Relaxed structures: amorphous SiO2/HfO2 with an oxide layer of 75% C and 25% Sc

Each slab has the added oxide between SiO2 below and HfO2 above. Learned potentials melted, quenched and relaxed it. DFT then relaxed only its middle, for up to 12 steps.

A slab (C6Hf24O111Sc2Si24), relaxed in r2SCAN:
167
Lattice="10.5 0 0 0 10.5 0 0 0 30" pbc="T T F"
O 9.567 7.525 5.146
O 6.724 8.22 5.125
O 1.742 6.793 5.602
O 4.538 7.1 5.646
Si 8.147 7.855 5.914
Si 0.199 6.823 6.124
Si 5.357 8.448 6.063
O 7.968 3.675 6.295
O 10.166 5.298 6.374
Si 3.17 6.574 6.374
O 4.016 9.436 6.405
O 6.979 1.038 6.587
O 5.403 3.307 6.575
O 3.407 5.007 6.626
O 8.493 9.266 6.696
O 7.877 6.436 6.759
Si 6.842 2.643 6.922
Si 8.683 5.002 6.98
O 6.141 8.973 7.42
Si 7.304 10.127 7.408
Si 4.506 4.257 7.541
O 0.11 7.643 7.526
O 3.148 7.397 7.779
Si 3.329 9.028 7.853
O 1.824 9.548 8.103
O 6.963 2.756 8.532
O 5.345 5.358 8.455
O 3.683 3.305 8.552
O 8.854 4.557 8.553
Si 0.592 8.653 8.69
O 7.638 0.006 8.934
O 9.391 1.949 9.18
O 4.172 9.455 9.169
O 10.077 9.801 9.173
Si 8.275 3.278 9.331
Si 9.015 0.368 9.689
Si 5.959 4.909 10.022
O 0.923 7.749 10.009
Si 3.637 3.141 10.125
O 3.701 1.547 10.28
O 7.416 4.179 10.431
Si 3.817 10.45 10.43
O 2.366 3.998 10.643
O 4.932 3.875 10.734
O 5.878 6.326 10.763
O 2.349 10.058 10.999
O 8.799 10.431 11.261
O 0.038 3.207 11.564
Si 0.492 7.48 11.55
O 4.91 10.199 11.592
Si 1.261 4.32 11.757
O 9.425 7.827 11.762
O 6.995 8.423 11.752
O 0.861 5.899 11.864
Si 6.075 7.137 12.127
Si 8.426 9.07 12.117
O 7.351 2.003 12.228
Si 1.864 10 12.54
O 1.153 8.537 12.616
O 4.688 7.816 12.682
O 1.021 0.867 12.881
Si 0.508 2.427 12.98
Si 4.653 9.417 12.99
O 4.391 2.203 13.124
O 1.732 3.57 13.172
C 7.295 2.361 13.316
O 6.665 6.165 13.268
O 3.172 9.891 13.519
O 8.337 9.472 13.699
O 9.883 2.663 14.06
O 5.745 9.816 14.101
C 4.375 2.4 14.26
O 7.177 2.72 14.426
Si 7.134 9.306 14.82
Si 6.857 6.169 14.906
O 8.18 5.325 15.269
O 7.017 7.762 15.287
O 4.385 2.577 15.411
O 0.432 5.268 15.363
Sc 9.159 3.7 15.531
C 1.536 5.607 15.515
O 2.616 5.993 15.629
O 5.605 5.492 15.66
O 1.356 8.815 15.847
O 7.306 10.246 16.105
O 9.177 1.668 16.37
C 2.366 9.002 16.362
C 10.405 1.869 16.835
O 3.4 9.171 16.89
O 0.731 1.01 16.998
O 0.092 3.191 17.05
Sc 5.19 4.2 17.042
O 6.783 2.958 17.397
O 3.24 3.768 17.505
Hf 7.55 1.038 17.577
C 3.234 2.856 18.384
O 4.321 2.216 18.65
O 6.078 0.194 18.749
O 5.692 5.043 18.817
O 8.8 2.387 18.939
O 1.431 5.147 18.868
O 1.808 7.747 18.898
O 8.754 10.349 18.854
O 2.112 2.552 18.971
O 8.921 4.976 19.015
O 5.342 7.979 18.986
O 8.883 7.844 19.051
Hf 0.158 3.744 19.216
O 1.851 10.206 19.199
Hf 7.291 3.814 19.314
Hf 3.485 8.831 19.298
Hf 0.16 8.877 19.428
Hf 7.126 8.897 19.442
Hf 5.221 1.196 20.546
Hf 1.894 6.171 20.472
Hf 5.273 6.249 20.493
Hf 8.872 1.079 20.56
Hf 1.97 1.163 20.602
O 0.19 2.181 20.603
O 6.964 2.249 20.595
Hf 8.893 6.357 20.562
O 3.558 7.462 20.706
O 0.166 7.443 20.815
O 7.078 7.398 20.792
O 3.83 10.113 20.84
O 0.08 4.876 21.008
O 7.143 4.935 21.001
O 3.642 5.027 20.96
O 7.206 10.147 21.022
O 10.447 10.15 20.98
O 3.613 2.133 21.098
O 1.874 6.048 22.647
O 5.369 6.05 22.65
O 8.87 6.053 22.647
O 1.866 0.798 22.655
O 5.377 0.799 22.652
O 8.871 0.805 22.652
O 1.871 3.518 22.843
O 5.37 3.52 22.84
O 8.87 3.525 22.847
O 1.869 8.77 22.845
O 5.37 8.772 22.849
O 8.869 8.775 22.843
Hf 0.122 4.637 23.13
Hf 3.621 4.636 23.13
Hf 7.119 4.639 23.13
Hf 0.119 9.89 23.136
Hf 3.619 9.884 23.135
Hf 7.12 9.891 23.137
Hf 1.87 2.051 24.238
Hf 5.371 2.053 24.234
Hf 8.87 2.052 24.239
Hf 1.869 7.298 24.233
Hf 5.369 7.299 24.236
Hf 8.869 7.303 24.232
O 0.117 0.757 24.613
O 3.622 0.756 24.605
O 7.124 0.758 24.612
O 0.122 6.006 24.601
O 3.62 6.004 24.605
O 7.119 6.007 24.604
O 0.121 3.2 24.662
O 3.621 3.198 24.66
O 7.118 3.201 24.659
O 0.118 8.448 24.66
O 3.617 8.446 24.663
O 7.12 8.448 24.662

A slab (C6Hf24O111Sc2Si24), relaxed in r2SCAN:
167
Lattice="10.5 0 0 0 10.5 0 0 0 30" pbc="T T F"
O 8.241 4.316 5.168
O 5.349 4.508 5.301
O 0.232 5.026 5.288
O 10.277 2.437 5.69
O 2.716 5.594 5.702
O 0.695 7.567 5.758
Si 9.689 3.949 5.874
O 0.072 10.287 5.936
Si 6.854 4.629 5.983
O 8.18 1.117 6.13
Si 1.188 6.043 6.105
O 2.595 9.152 6.117
Si 3.985 4.705 6.227
O 5.634 1.477 6.35
Si 0.996 9.025 6.425
Si 9.772 1.103 6.488
O 3.477 3.138 6.465
O 6.851 6.189 6.493
O 5.046 8.304 6.93
Si 7.044 1.832 7.045
O 6.988 3.467 7.135
Si 4.295 1.884 7.162
Si 3.743 9.258 7.266
Si 5.669 6.847 7.432
O 3.729 0.395 7.48
O 9.613 4.097 7.501
O 4.532 5.652 7.477
O 0.929 5.877 7.716
O 0.747 9.041 8.035
O 9.845 1.242 8.14
O 7.288 1.22 8.541
O 4.702 2.615 8.547
Si 10.188 5.199 8.54
O 3.22 8.6 8.659
O 8.946 6.193 8.824
O 6.398 7.083 8.857
Si 8.715 1.274 9.336
Si 1.738 8.804 9.283
O 2.646 4.083 9.637
Si 7.681 6.626 9.732
Si 3.967 3.161 9.841
O 0.179 4.585 9.964
O 1.207 7.509 10.081
O 8.644 2.585 10.312
O 1.809 10.028 10.345
O 8.978 0.071 10.408
O 3.55 1.824 10.658
O 8.169 7.851 10.661
O 4.911 4.033 10.804
Si 1.542 4.353 10.813
O 7.254 5.473 10.786
Si 1.215 7.175 11.669
O 1.616 3.063 11.841
O 1.796 5.667 11.758
Si 8.14 2.655 11.868
Si 9.22 0.025 12.03
O 6.535 2.414 12.019
Si 1.742 9.93 11.968
Si 2.903 2.069 12.123
Si 8.679 7.783 12.195
Si 5.347 3.493 12.271
O 10.218 7.281 12.254
Si 7.401 5.289 12.402
O 2.095 8.378 12.377
O 0.244 10.25 12.401
O 8.496 4.086 12.544
O 2.609 0.589 12.698
O 8.813 1.436 12.683
O 8.441 9.287 12.732
O 4.051 2.833 13.008
O 5.996 4.766 13.03
O 7.837 6.695 13.053
O 1.593 6.714 14.796
O 6.102 9.71 14.86
C 2.463 7.364 15.184
C 7.123 10.006 15.32
O 3.328 8.068 15.548
O 0.737 0.115 15.603
O 5.787 6.624 15.725
O 8.15 10.343 15.756
O 7.615 5.36 16.147
C 7.022 6.5 16.071
O 2.637 2.94 16.237
C 0.331 9.976 16.474
O 7.668 7.51 16.556
C 3.597 2.689 16.822
O 7.429 2.45 16.907
C 8.535 2.348 17.2
O 10.429 9.303 17.343
O 4.579 2.426 17.397
Hf 4.731 7.22 17.449
O 9.669 2.244 17.485
O 10.396 5.905 17.459
O 3.051 6.114 17.51
O 5.145 9.078 17.865
Hf 8.555 6.081 17.983
O 6.117 6.137 18.412
Hf 1.452 5.747 18.608
O 8.607 4.475 19.187
O 1.384 7.748 19.237
O 1.044 3.733 19.266
O 8.97 7.611 19.331
O 9.098 0.378 19.538
O 1.063 0.482 19.453
O 3.719 0.551 19.552
O 3.677 4.067 19.558
O 4.188 7.439 19.658
Hf 10.472 2.109 19.811
Sc 4.789 2.265 19.814
Hf 0.048 9.221 19.791
Hf 5.046 9.564 19.774
O 6.235 0.847 20.033
Hf 5.131 5.465 20.061
O 6.165 3.673 20.349
O 1.583 5.775 20.727
O 6.754 9.024 20.821
Hf 7.847 0.33 21.032
Hf 7.955 4.242 21.044
Hf 2.612 7.563 21.042
Sc 2.45 0.484 21.135
Hf 2.363 3.919 21.108
Hf 8.051 7.476 21.14
O 6.71 5.996 21.171
O 8.889 2.33 21.311
O 1.338 9.18 21.311
O 1.174 2.243 21.377
O 9.229 9.222 21.533
O 3.908 9.272 21.526
O 3.808 2.321 21.565
O 3.888 5.763 21.643
O 9.199 5.796 21.622
O 2.716 0.53 23.219
O 7.966 0.532 23.221
O 2.718 4.036 23.22
O 7.967 4.03 23.221
O 2.717 7.531 23.22
O 7.966 7.534 23.22
O 5.246 0.532 23.417
O 10.493 0.53 23.417
O 5.246 4.031 23.418
O 10.497 4.031 23.416
O 5.245 7.533 23.415
O 10.495 7.527 23.417
Hf 4.134 2.281 23.701
Hf 9.382 2.281 23.703
Hf 4.132 5.782 23.703
Hf 9.382 5.779 23.703
Hf 4.132 9.282 23.702
Hf 9.381 9.278 23.702
Hf 1.468 0.529 24.804
Hf 6.72 0.531 24.807
Hf 1.47 4.03 24.806
Hf 6.719 4.031 24.807
Hf 1.469 7.528 24.806
Hf 6.718 7.531 24.805
O 0.325 2.281 25.229
O 2.766 2.282 25.172
O 5.574 2.281 25.232
O 8.016 2.284 25.178
O 0.323 5.779 25.233
O 2.765 5.784 25.178
O 5.572 5.783 25.23
O 8.013 5.782 25.175
O 0.325 9.279 25.227
O 2.767 9.281 25.177
O 5.575 9.284 25.229
O 8.017 9.281 25.178

A slab (C6Hf24O111Sc2Si24), relaxed in r2SCAN:
167
Lattice="10.5 0 0 0 10.5 0 0 0 30" pbc="T T F"
O 6.974 1.133 5.324
O 1.548 0.157 5.548
O 4.211 0.313 5.505
O 9.504 0.503 5.514
O 8.792 3.213 5.514
Si 8.408 1.641 5.913
O 10.424 8.464 6.042
Si 5.689 0.572 6.175
Si 2.854 0.858 6.22
O 9.564 5.928 6.162
Si 0.152 10.073 6.207
O 3.076 2.492 6.295
O 7.142 5.053 6.441
Si 8.686 4.574 6.459
O 6.045 9.573 6.669
Si 9.586 7.378 6.939
O 8.088 7.968 7.038
O 4.683 4.481 7.057
O 5.433 1.809 7.211
Si 4.251 2.934 7.357
O 8.391 1.663 7.547
Si 5.97 5.375 7.504
O 5.741 6.997 7.583
Si 6.633 8.383 7.582
O 2.651 0.529 7.831
O 0.215 10.229 7.843
O 0.504 2.255 7.886
O 9.149 4.119 7.953
Si 9.465 2.589 8.349
Si 1.196 0.878 8.464
O 10.138 7.206 8.472
O 3.826 2.789 8.896
O 6.43 4.784 8.94
O 6.766 9.087 9.024
O 1.693 1.309 9.947
O 9.43 2.282 9.967
Si 10.034 6.915 10.049
O 5.921 0.926 10.15
Si 2.939 2.357 10.176
Si 6.103 9.843 10.274
Si 5.989 4.953 10.484
O 9.731 5.37 10.484
O 4.851 6.118 10.601
O 1.017 7.241 10.642
O 4.789 8.929 10.621
O 2.418 3.779 10.749
O 8.741 7.699 10.741
O 5.609 3.504 11.03
O 0.196 9.831 10.956
O 3.823 1.67 11.337
O 7.246 5.531 11.299
Si 5.428 1.937 11.382
Si 4.748 7.515 11.445
O 7.204 9.688 11.51
Si 9.563 2.349 11.628
Si 8.717 5.078 11.731
C 0.903 10.181 11.811
Si 7.675 8.166 11.893
O 8.567 3.543 12.082
Si 1.708 6.975 12.089
O 3.265 7.438 12.139
O 0.508 2.902 12.184
Si 1.772 3.883 12.223
O 6.188 7.557 12.276
O 9.147 1.063 12.457
O 1.518 5.437 12.529
O 1.631 0.01 12.648
O 6.121 1.531 12.74
O 9.219 5.947 13.008
O 0.729 7.758 13.144
O 8.586 8.423 13.231
Sc 7.524 0.386 13.402
O 2.859 3.456 13.384
O 4.58 9.609 13.537
Si 9.75 7.333 13.648
C 4.056 10.318 14.291
C 3.17 4.084 14.523
O 4.332 4.577 14.666
O 3.511 0.505 15.042
O 6.94 10.255 15.149
O 9.749 7.199 15.244
O 6.938 6.848 15.258
O 0.218 10.371 15.279
O 2.356 4.104 15.486
C 5.885 7.086 15.572
C 0.7 0.755 15.84
O 4.813 7.328 15.9
C 10.387 6.769 16.307
O 1.218 1.657 16.37
O 1.099 6.999 16.471
O 4.911 2.583 16.709
Si 7.446 10.376 16.689
O 8.35 1.233 16.753
Hf 4.145 4.32 16.86
O 8.256 9.044 17.149
O 9.653 6.187 17.159
O 5.723 5.218 17.847
O 6.299 0.106 17.916
O 3.171 5.823 18.173
O 3.163 0.691 18.427
O 10.239 3.204 18.435
O 3.103 3.255 18.363
Hf 8.507 7.467 18.434
O 10.391 0.653 18.471
O 10.375 8.305 18.526
O 3.276 8.365 18.461
Hf 4.954 1.784 18.551
Hf 8.649 1.877 18.588
O 6.812 2.828 18.589
Hf 1.613 7.226 18.609
O 6.554 7.909 18.611
Hf 1.503 1.848 18.834
Hf 4.835 6.948 18.807
O 8.373 5.592 19.453
O 1.157 5.697 19.784
O 8.336 0.349 19.909
Hf 6.602 4.365 19.858
Hf 6.627 9.632 19.864
Hf 10.254 9.771 19.95
Sc 3.121 4.497 19.99
Hf 10.077 4.463 19.97
Hf 3.247 9.799 19.961
O 5.05 0.364 20.139
O 1.502 0.424 20.314
O 4.899 3.099 20.28
O 4.957 5.661 20.292
O 8.488 8.369 20.308
O 1.421 3.152 20.416
O 8.463 3.183 20.437
O 1.534 8.382 20.377
O 4.894 8.371 20.431
O 3.19 9.527 22.046
O 6.699 9.528 22.048
O 10.193 9.528 22.047
O 3.187 4.28 22.051
O 6.698 4.278 22.054
O 10.195 4.28 22.054
O 3.189 1.751 22.246
O 6.695 1.75 22.243
O 10.191 1.752 22.248
O 3.193 7 22.246
O 6.691 6.998 22.242
O 10.19 6.999 22.247
Hf 1.44 2.867 22.537
Hf 4.942 2.864 22.53
Hf 8.443 2.869 22.535
Hf 1.44 8.114 22.528
Hf 4.943 8.115 22.531
Hf 8.442 8.116 22.529
Hf 3.19 0.275 23.633
Hf 6.693 0.279 23.633
Hf 10.191 0.276 23.634
Hf 3.19 5.528 23.638
Hf 6.691 5.531 23.637
Hf 10.191 5.529 23.64
O 1.443 4.232 24.014
O 4.938 4.233 24.002
O 8.446 4.234 24.012
O 1.444 9.479 24.003
O 4.943 9.483 24.001
O 8.445 9.482 24.004
O 1.44 1.422 24.064
O 4.942 1.424 24.055
O 8.441 1.426 24.062
O 1.44 6.676 24.061
O 4.943 6.676 24.064
O 8.438 6.677 24.061

A slab (C6Hf24O111Sc2Si24), relaxed in r2SCAN:
167
Lattice="10.5 0 0 0 10.5 0 0 0 30" pbc="T T F"
O 3.003 5.303 5.223
O 2.218 7.992 5.256
O 0.328 6.162 5.456
O 0.389 10.054 5.493
O 3.007 0.001 5.786
O 3.948 2.685 5.777
Si 1.937 6.441 5.761
O 8.006 0.011 5.914
O 5.602 4.932 6.003
O 9.13 8.247 5.982
Si 1.809 9.397 6.018
Si 4.059 4.326 6.069
O 8.254 5.712 6.221
Si 9.542 6.713 6.334
Si 9.46 9.825 6.277
Si 3.913 1.186 6.496
O 5.473 0.71 6.652
Si 6.841 5.403 7
Si 6.946 0.243 7.157
O 2.064 6.485 7.386
O 3.537 4.511 7.55
O 1.465 8.93 7.581
O 6.519 6.773 7.824
O 9.767 10.467 7.767
O 3.166 1.264 7.941
O 10.076 6.903 7.861
O 6.835 9.361 8.028
O 7.665 1.368 8.109
O 7.048 4.171 8.056
Si 1.074 7.456 8.222
Si 9.141 1.09 8.783
Si 6.793 7.977 8.883
O 10.055 2.446 9.019
Si 3.776 4.771 9.14
Si 3.111 0.773 9.513
O 5.256 5.286 9.483
Si 6.608 4.421 9.58
O 2.798 5.841 9.739
O 8.125 7.666 9.748
O 1.185 7.637 9.833
O 5.451 8.048 9.759
O 3.385 9.685 9.81
O 3.641 3.488 10.133
O 8.606 0.425 10.161
O 1.735 1.414 10.155
O 6.285 2.987 10.213
O 4.442 1.176 10.367
Si 0.436 2.377 10.453
O 7.604 5.201 10.543
Si 4.455 8.827 10.744
Si 4.838 2.642 10.828
Si 2.248 6.88 10.823
O 0.648 3.912 10.885
Si 8.236 6.614 10.999
O 9.682 6.162 11.507
O 3.415 7.807 11.452
Si 8.632 0.867 11.704
O 10.059 1.675 11.693
O 5.549 9.385 11.896
Si 0.311 5.085 12.009
O 1.62 6.057 12.055
O 7.383 7.391 12.139
O 7.486 1.78 12.424
O 5.008 2.729 12.432
O 8.338 9.887 12.402
Si 6.931 8.873 12.617
O 4.818 5.628 12.767
Si 6.221 2.192 13.363
O 10.483 4.382 13.394
C 4.228 5.464 13.754
O 0.502 9.916 13.829
C 0.422 0.636 14.138
O 1.347 1.487 14.193
O 7.053 8.923 14.211
O 5.654 1.06 14.424
O 9.684 1.05 14.485
O 6.559 3.207 14.624
O 9.864 7.617 14.645
Hf 8.998 9.41 14.586
O 3.643 5.293 14.742
Sc 0.134 3.084 14.841
O 4.21 8.577 14.96
O 6.477 6.082 15.335
C 10.162 6.733 15.53
Si 5.892 2.093 15.725
C 4.771 9.248 15.706
O 9.314 5.806 15.814
O 1.474 3.82 16.142
C 6.825 5.322 16.12
O 0.765 6.705 16.157
O 8.686 9.621 16.437
O 4.593 2.671 16.472
O 9.526 3.355 16.541
O 5.28 9.941 16.502
O 7.02 1.551 16.766
O 7.11 4.581 16.984
Hf 0.075 4.984 17.354
Hf 2.934 3.312 17.451
O 6.456 8.101 17.767
Sc 8.295 2.783 17.877
Hf 7.418 10.083 17.863
O 2.049 1.832 18.271
O 1.895 4.96 18.332
O 5.54 6.163 18.479
O 9.746 6.501 18.547
O 8.925 0.996 18.618
C 6.305 7.195 18.599
O 6.064 0.45 19.058
O 9.566 3.911 19.085
O 8.445 9.119 19.434
O 3.688 3.499 19.468
O 6.727 3.444 19.687
O 6.974 7.154 19.737
O 2.688 7.145 19.827
O 2.781 10.192 19.854
Hf 9.234 7.32 20.119
Hf 2.514 1.694 20.191
Hf 2.564 5.16 20.186
Hf 9.54 0.107 20.268
Hf 6.209 5.262 20.314
Hf 6.118 1.687 20.473
O 0.186 8.787 20.498
O 1.343 3.494 20.739
Hf 2.157 8.679 20.77
Hf 10.012 4.081 20.955
O 0.525 5.877 21.026
O 0.725 0.944 21.057
O 7.917 0.953 21.142
O 4.435 5.61 21.099
O 8.145 5.611 21.084
O 4.321 1.279 21.15
O 2.598 2.313 22.726
O 6.095 2.314 22.723
O 9.596 2.315 22.723
O 2.598 7.561 22.71
O 6.102 7.564 22.709
O 9.605 7.561 22.707
O 2.602 5.031 22.909
O 6.1 5.034 22.901
O 9.6 5.033 22.907
O 2.6 10.286 22.914
O 6.098 10.287 22.917
O 9.601 10.287 22.911
Hf 0.85 0.902 23.205
Hf 4.349 0.903 23.209
Hf 7.851 0.903 23.206
Hf 0.852 6.148 23.189
Hf 4.35 6.15 23.188
Hf 7.851 6.152 23.188
Hf 2.6 3.566 24.308
Hf 6.099 3.569 24.303
Hf 9.598 3.567 24.305
Hf 2.599 8.809 24.297
Hf 6.1 8.812 24.299
Hf 9.602 8.81 24.295
O 0.846 2.268 24.68
O 4.351 2.271 24.683
O 7.848 2.273 24.679
O 0.85 4.711 24.723
O 4.351 4.715 24.723
O 7.847 4.717 24.721
O 0.85 7.512 24.665
O 4.353 7.518 24.661
O 7.853 7.519 24.661
O 0.85 9.955 24.727
O 4.346 9.958 24.732
O 7.853 9.959 24.727

A slab (C6Hf24O111Sc2Si24), relaxed in r2SCAN:
167
Lattice="10.5 0 0 0 10.5 0 0 0 30" pbc="T T F"
O 7.656 1.917 5.425
O 2.867 2.865 5.39
O 5.545 3.432 5.356
O 0.218 3.483 5.351
O 0.972 0.906 5.488
O 0.403 8.743 5.545
O 8.999 10.304 5.545
O 10.279 6.094 5.662
O 8.203 4.44 5.761
Si 1.363 2.436 5.878
Si 7.058 3.302 5.973
Si 9.795 4.607 6.112
O 2.228 7.192 6.074
Si 0.024 10.211 6.066
Si 4.264 2.882 6.236
Si 7.805 0.562 6.29
Si 0.621 7.326 6.285
O 6.435 10.212 6.285
O 4.045 9.175 6.535
O 4.459 1.349 6.764
Si 3.308 7.849 7.083
Si 5.028 10.358 7.068
O 4.31 6.599 7.373
O 1.403 2.57 7.5
O 6.815 3.069 7.544
O 4.238 3.925 7.493
O 10.083 4.404 7.723
O 0.079 10.281 7.704
O 8.265 0.832 7.835
O 2.075 5.135 7.905
O 0.199 7.421 7.87
Si 3.682 5.298 8.127
Si 1.043 3.939 8.3
O 2.537 8.238 8.472
O 5.268 10.115 8.647
Si 9.358 0.05 8.756
Si 6.475 3.218 9.075
Si 1.136 7.771 9.148
O 8.651 9.141 9.173
O 6.525 4.796 9.429
O 5.076 2.542 9.555
O 3.935 5.597 9.703
O 1.214 3.58 9.841
O 7.609 2.505 9.988
O 9.837 0.889 10.059
O 1.248 6.478 10.134
O 0.646 8.914 10.206
Si 5.19 9.654 10.192
O 7.79 6.858 10.256
O 4.455 8.219 10.326
Si 7.973 8.457 10.472
Si 6.986 5.555 10.782
O 6.662 9.345 10.8
Si 4.333 6.691 10.851
O 4.499 0.395 11.001
Si 4.656 2.023 11.037
Si 1.731 3.365 11.356
O 3.273 2.794 11.453
Si 10.073 1.202 11.645
Si 7.511 2.784 11.582
O 5.688 6.15 11.551
O 7.705 4.423 11.741
Si 1.622 6.358 11.722
O 8.962 8.536 11.736
Si 0.049 8.816 11.737
O 0.739 2.259 11.965
O 5.954 2.4 12.006
O 3.179 6.706 11.965
O 1.476 4.787 12.122
O 8.671 1.853 12.247
O 0.107 10.323 12.359
O 0.776 7.55 12.467
O 4.899 0.335 14.209
C 5.554 1.177 14.613
O 2.713 3.309 14.831
O 6.27 2.066 14.877
O 7.764 10.015 14.864
O 3.179 6.506 15.115
C 8.737 10.431 15.299
C 3.58 3.681 15.478
O 9.8 0.321 15.6
O 6.662 6.545 15.572
O 9.832 6.517 15.637
O 0.823 8.221 15.831
C 7.032 5.526 15.957
C 3.393 7.262 15.95
O 4.462 4.077 16.126
C 10.216 7.554 16.116
O 7.379 4.476 16.343
O 3.682 8.03 16.787
O 4.779 1.233 16.938
O 9.488 8.271 17.039
O 2.016 0.726 17.125
Sc 6.33 2.321 17.245
Hf 0.752 9.798 17.188
O 7.787 1.005 17.42
Hf 3.475 1.271 18.428
O 1.737 8.97 18.631
O 4.935 2.925 18.827
O 2.356 2.992 18.77
O 7.508 3.128 18.85
O 9.987 10.121 18.791
O 2.326 6.297 18.933
O 4.806 6.355 18.95
O 10.024 2.922 19.027
O 10.098 6.222 18.967
Hf 8.923 7.993 19.036
Hf 8.733 1.314 19.119
O 7.619 6.423 19.137
O 4.346 9.871 19.082
Sc 3.459 4.608 19.3
Hf 3.478 7.963 19.318
Hf 8.794 4.665 19.463
O 7.378 9.051 19.628
O 2.066 0.91 20.182
O 7.234 1.114 20.424
Hf 1.051 2.752 20.373
Hf 6.107 2.883 20.482
Hf 6.063 6.241 20.464
Hf 0.997 6.283 20.466
Hf 0.899 9.831 20.476
Hf 5.846 10.012 20.471
O 2.049 4.537 20.762
O 9.995 8.137 20.792
O 10.096 1.065 20.932
O 4.804 4.615 20.919
O 7.323 4.598 20.852
O 2.17 8.085 20.872
O 4.973 8.073 20.909
O 4.794 1.243 20.962
O 10.056 4.635 20.991
O 0.718 2.866 22.594
O 5.967 2.865 22.592
O 0.719 6.366 22.595
O 5.969 6.367 22.594
O 0.719 9.865 22.593
O 5.969 9.865 22.595
O 3.44 2.863 22.788
O 8.69 2.863 22.788
O 3.44 6.362 22.789
O 8.691 6.362 22.789
O 3.441 9.861 22.789
O 8.69 9.862 22.789
Hf 4.553 1.113 23.076
Hf 9.804 1.113 23.076
Hf 4.554 4.612 23.077
Hf 9.806 4.612 23.077
Hf 4.555 8.112 23.078
Hf 9.805 8.113 23.078
Hf 1.968 2.861 24.177
Hf 7.217 2.861 24.177
Hf 1.968 6.361 24.18
Hf 7.219 6.361 24.179
Hf 1.969 9.859 24.179
Hf 7.218 9.86 24.178
O 5.923 4.615 24.549
O 0.672 1.115 24.551
O 3.114 1.111 24.6
O 5.922 1.116 24.55
O 8.364 1.111 24.6
O 0.672 4.615 24.552
O 3.114 4.611 24.603
O 8.364 4.611 24.602
O 0.672 8.116 24.553
O 3.113 8.109 24.602
O 5.922 8.115 24.553
O 8.363 8.11 24.601
